Relaxed structures from a DFT study of one HF molecule on free-standing monolayer h-BN with a four-atom hole (one N and its three neighbours) whose 6 rim atoms are replaced by O

They can include metastable forms, forms that only their symmetry keeps from distorting, and reference structures, such as a clean host or a free molecule. Many lattices were held, and may come from another functional. Learned potentials proposed many of the starting structures, and made any amorphous part.

A sheet (33 B, 1 F, 1 H, 29 N and 6 O atoms), relaxed in r2SCAN+rVV10:
70
Lattice="14.9898 0 0 -7.4949 12.9816 0 0 0 14" pbc="T T F"
O 6.143 10.813 5.937
O 4.941 12.896 5.939
N 7.492 0.001 6.004
B 3.714 0.672 5.991
B 6.239 0.719 5.998
B 8.748 0.719 5.991
B 11.277 0.669 5.966
N 3.682 2.126 5.993
N 11.303 2.126 5.971
O 1.198 2.248 6.003
N 6.229 2.16 5.989
N 8.757 2.16 5.981
O -1.204 2.252 5.981
B -0.009 2.923 6.001
B 2.439 2.88 6
B 4.959 2.863 5.991
B 7.494 2.881 5.983
B 10.029 2.862 5.977
B 12.549 2.877 5.983
N -2.493 4.324 5.996
N 2.488 4.324 6.002
N 4.985 4.314 5.988
N 7.493 4.326 5.979
N 10 4.315 5.98
N -0.002 4.355 6.01
B 3.742 5.044 5.997
B 6.242 5.049 5.981
B 8.745 5.049 5.979
B 11.244 5.043 5.993
B -1.254 5.062 6.011
B 1.248 5.062 6.014
N -1.253 6.497 6.024
N 1.248 6.497 6.025
N 3.747 6.488 6.001
N 6.249 6.504 5.977
N 8.737 6.504 5.979
N 11.238 6.489 6.002
B -2.502 7.21 6.018
B -0.002 7.215 6.031
B 2.498 7.211 6.017
B 4.996 7.217 5.988
B 9.989 7.217 5.992
B 7.493 7.254 5.973
N -2.495 8.649 6.025
N 2.491 8.649 6.021
N -4.997 8.661 5.994
N -0.002 8.653 6.038
N 4.992 8.661 5.983
N 7.493 8.726 5.964
B -3.739 9.365 6.01
B -1.248 9.373 6.032
B 1.244 9.373 6.029
B 3.735 9.367 6
B 6.218 9.432 5.961
B 8.766 9.43 5.974
O -6.147 10.814 5.963
N -3.724 10.803 6.007
N -1.244 10.815 6.026
N 1.24 10.814 6.022
N 3.721 10.803 5.993
B -4.968 11.514 5.986
B -2.487 11.532 6.012
B -0.002 11.54 6.019
B 2.484 11.533 6.002
B 4.966 11.521 5.958
O -4.948 12.896 5.978
N -2.506 12.974 5.998
N 2.502 12.975 5.987
H 1.02 0.607 7.169
F 0.784 0.427 8.063

A sheet (33 B, 1 F, 1 H, 29 N and 6 O atoms), relaxed in r2SCAN+rVV10:
70
Lattice="14.9898 0 0 -7.4949 12.9816 0 0 0 14" pbc="T T F"
O -1.202 2.253 5.943
O 1.203 2.253 5.945
N 7.496 0.003 6.004
B 3.712 0.673 5.982
B 6.241 0.721 5.995
B 8.75 0.721 5.996
B 11.279 0.673 5.984
N 3.685 2.128 5.975
N 11.306 2.128 5.973
N 6.232 2.162 5.984
N 8.759 2.162 5.983
B 0.001 2.919 5.968
B 2.436 2.879 5.974
B 4.96 2.864 5.983
B 7.496 2.882 5.984
B 10.031 2.864 5.98
B 12.555 2.879 5.97
N -2.49 4.326 5.994
N 2.491 4.326 6.001
N 4.988 4.316 5.991
N 7.496 4.328 5.985
N 10.003 4.316 5.985
N 0.001 4.356 6.009
B 3.744 5.044 6.005
B 6.244 5.049 5.992
B 8.747 5.05 5.989
B 11.247 5.044 5.997
B -1.25 5.062 6.013
B 1.251 5.062 6.018
N -1.25 6.499 6.032
N 1.251 6.499 6.037
N 3.75 6.491 6.02
N 6.252 6.505 6.001
N 8.739 6.505 5.996
N 11.241 6.491 6.01
B -2.499 7.211 6.025
B 0.001 7.216 6.04
B 2.5 7.211 6.034
B 4.999 7.217 6.012
B 9.993 7.217 6.004
B 7.496 7.253 6
N -4.994 8.664 6.005
N -2.492 8.65 6.03
N 0.001 8.655 6.044
N 2.494 8.65 6.038
N 4.995 8.664 6.013
N 7.496 8.728 6.002
B -3.735 9.368 6.017
B -1.245 9.375 6.036
B 1.247 9.375 6.04
B 3.736 9.368 6.025
B 6.221 9.428 6.006
B 8.771 9.428 6.001
O -6.148 10.817 5.995
N -3.722 10.804 6.01
N -1.242 10.816 6.027
N 1.243 10.816 6.03
N 3.723 10.804 6.017
O 6.149 10.817 6
B -4.959 11.526 5.996
B -2.484 11.535 6.012
B 0.001 11.542 6.022
B 2.486 11.535 6.017
B 4.961 11.526 6.002
O -4.943 12.896 5.975
O 4.944 12.896 5.978
N -2.503 12.976 5.997
N 2.505 12.976 6
H 7.497 11.801 7.171
F 7.5 12.122 8.057

A sheet (33 B, 1 F, 1 H, 29 N and 6 O atoms), relaxed in r2SCAN+rVV10:
70
Lattice="14.9898 0 0 -7.4949 12.9816 0 0 0 14" pbc="T T F"
F 7.494 12.159 5.954
H 7.478 11.82 6.833
B 0 7.22 7.945
N 0 8.659 7.942
B -1.246 9.379 7.948
B 1.246 9.379 7.948
N 7.495 0.007 7.983
B 3.711 0.677 8.01
B 6.24 0.725 7.993
B 8.749 0.725 7.992
B 11.278 0.677 8.005
N 3.685 2.132 8.017
N 11.305 2.132 8.014
N 6.231 2.166 8.005
N 8.759 2.166 8.004
O -1.203 2.257 8.046
O 1.202 2.257 8.046
B 0 2.923 8.02
B 2.435 2.882 8.017
B 4.959 2.868 8.007
B 7.495 2.886 8.004
B 10.031 2.868 8.006
B 12.554 2.882 8.016
N -2.491 4.33 7.988
N 2.49 4.33 7.989
N 4.987 4.32 8
N 7.495 4.332 8.003
N 10.002 4.32 7.999
N 0 4.359 7.977
B 3.743 5.048 7.986
B 11.247 5.048 7.984
B -1.25 5.066 7.97
B 1.25 5.066 7.97
B 6.243 5.053 7.998
B 8.747 5.053 7.997
N -3.75 6.494 7.97
N -1.251 6.502 7.95
N 1.25 6.502 7.951
N 3.75 6.495 7.971
N 6.251 6.509 7.989
N 8.739 6.509 7.989
B -2.499 7.215 7.955
B 2.499 7.215 7.956
B 4.998 7.221 7.978
B 9.992 7.221 7.978
B 7.495 7.257 7.987
N -4.995 8.667 7.977
N -2.493 8.654 7.951
N 2.493 8.654 7.951
N 4.995 8.668 7.977
N 7.495 8.732 7.987
B -3.736 9.372 7.966
B 3.735 9.372 7.965
B 6.22 9.432 7.983
B 8.77 9.432 7.988
O -6.148 10.821 8.001
N -3.723 10.808 7.976
N -1.243 10.82 7.958
N 1.242 10.82 7.958
N 3.722 10.808 7.974
O 6.148 10.822 7.987
B -4.96 11.53 7.996
B -2.485 11.539 7.974
B 0 11.545 7.965
B 2.485 11.539 7.973
B 4.959 11.53 7.988
O -4.943 12.9 8.021
O 4.943 12.9 8.012
N -2.504 12.98 7.992
N 2.504 12.98 7.989
